Relaxed surfaces of Ta4MoC4 (I4/m)

Miller indices refer to the conventional cell with roughly a = 7.0 Å, c = 4.5 Å. A slab's termination, or an adsorbate's site, needn't be the most stable one. Unless it was free, the lattice is the bulk crystal's, which may come from another functional.

A (001) slab (16 C, 4 Mo and 16 Ta atoms), relaxed in RPBE:
36
Lattice="6.993 0 0 0 6.993 0 0 0 21.6205" pbc="T T F"
C 4.882 0.729 7.361
C 0.729 2.111 7.361
C 6.264 4.882 7.361
C 2.111 6.264 7.361
Mo 0 0 7.569
Ta 2.727 1.302 7.578
Ta 5.691 2.727 7.578
Ta 1.302 4.266 7.578
Ta 4.266 5.691 7.578
Ta 4.898 0.728 9.731
C 2.822 1.39 9.674
Ta 0.728 2.095 9.731
C 5.603 2.822 9.674
Mo 3.496 3.496 9.71
C 1.39 4.171 9.674
Ta 6.265 4.898 9.731
C 4.171 5.603 9.674
Ta 2.095 6.265 9.731
Mo 0 0 11.91
C 4.887 0.674 11.947
Ta 2.769 1.401 11.89
C 0.674 2.106 11.947
Ta 5.592 2.769 11.89
Ta 1.401 4.224 11.89
C 6.319 4.887 11.947
Ta 4.224 5.592 11.89
C 2.106 6.319 11.947
Ta 4.799 0.769 14.043
Ta 0.769 2.194 14.043
Ta 6.224 4.799 14.043
Ta 2.194 6.224 14.043
Mo 3.496 3.496 14.052
C 2.767 1.386 14.259
C 5.607 2.767 14.259
C 1.386 4.225 14.259
C 4.225 5.607 14.259

A (001) slab with S added as an adsorbate (16 C, 4 Mo, 1 S and 16 Ta atoms), relaxed in RPBE with the first 18 atoms held:
37
Lattice="6.993 0 0 0 6.993 0 0 0 21.6205" pbc="T T F"
C 4.882 0.729 6.111
C 0.729 2.111 6.111
C 6.264 4.882 6.111
C 2.111 6.264 6.111
Mo 0 0 6.319
Ta 2.727 1.302 6.328
Ta 5.691 2.727 6.328
Ta 1.302 4.266 6.328
Ta 4.266 5.691 6.328
C 2.822 1.39 8.424
C 5.603 2.822 8.424
C 1.39 4.171 8.424
C 4.171 5.603 8.424
Ta 4.898 0.728 8.481
Ta 0.728 2.095 8.481
Mo 3.496 3.496 8.46
Ta 6.265 4.898 8.481
Ta 2.095 6.265 8.481
Mo 0 0 10.644
Ta 2.774 1.399 10.64
Ta 5.594 2.775 10.64
Ta 1.399 4.219 10.64
Ta 4.219 5.594 10.64
C 4.891 0.676 10.707
C 0.676 2.102 10.707
C 6.317 4.891 10.707
C 2.102 6.317 10.707
Ta 4.843 0.758 12.82
Ta 0.757 2.15 12.82
Mo 3.496 3.497 12.752
Ta 6.236 4.843 12.82
Ta 2.15 6.236 12.82
C 2.813 1.401 12.973
C 5.592 2.814 12.973
C 1.401 4.181 12.973
C 4.18 5.593 12.973
S 0 0.001 14.262
